Cs6Sn2Bi3Sb3 (P1)

This crystal was modelled from Cs3PbSb3 (Cm; itself a constructed crystal) by replacing Pb by Sn, then replacing 50% of the Sb by Bi in an ordered pattern.

Method
We optimised the atoms and lattice with plane-wave r2SCAN in VASP. For comparison we relaxed it with PBEsol (VASP) and the machine-learned potential PET-MAD-S 1.6.

Computing times, on virtual CPUs of a shared Intel Xeon server
Method | k-points | One run
r2SCAN (VASP) | 5×5×4 | not given
r2SCAN (GPAW) | 5×5×4 | 36 min on 8 CPUs
PBEsol (VASP) | 5×5×4 | not given
MS1 (VASP) | 5×5×4 | not given
PET-MAD-S 1.6 | n/a | under 1 s on 1 CPU
One run is the wall time to compute the 14-atom cell from scratch, at fixed geometry with those k-points, plus any analysis of its bands, orbitals and charges, which differs between methods.

The density of states is a broadened average over interpolated bands, and can be 20% or more from the value at the Fermi level itself.

Structure
The crystal is triclinic (P1). Its primitive cell in POSCAR format:
Cs6Sn2Bi3Sb3
1.0
-0.8929 -4.5237 7.5975
0.8932 -4.5232 -7.5972
9.5737 2.2614 -0.1403
Sb Bi Cs Sn
3 3 6 2
Direct
0.2345 0.9808 0.4345
0.7372 0.4822 0.4348
0.1996 0.711 0.8211
0.8407 0.8232 0.3307
0.3438 0.3238 0.3321
0.7022 0.2085 0.8218
0.9986 0.9948 0.986
0.4947 0.4956 0.9812
0.5204 0.7669 0.5844
0.0254 0.2715 0.584
0.0392 0.5469 0.1642
0.5356 0.0429 0.1651
0.3065 0.0562 0.742
0.8148 0.5645 0.7421

Stability
At 0 K, PET-MAD-S 1.6 finds no imaginary vibration in a supercell of 56 atoms. Its r2SCAN energy of mixing from Cs3SnSb3 and Cs3SnBi3 in the Cm structure is +5 meV/atom.

Properties
Method | Formation energy (eV/atom) | Volume per atom (Å³) | Bulk modulus (GPa) | Density of states within 0.4 eV of E_F (states/eV per atom)
r2SCAN | −0.475 | 46.92 | n/a | 0.14
PBEsol | −0.366 | 44.83 | n/a | 0.18
PET-MAD-S 1.6 | −0.503 | 46.87 | 15 | n/a

It has no band gap in r2SCAN, and the states at the Fermi level are mainly Bi p and Sb p.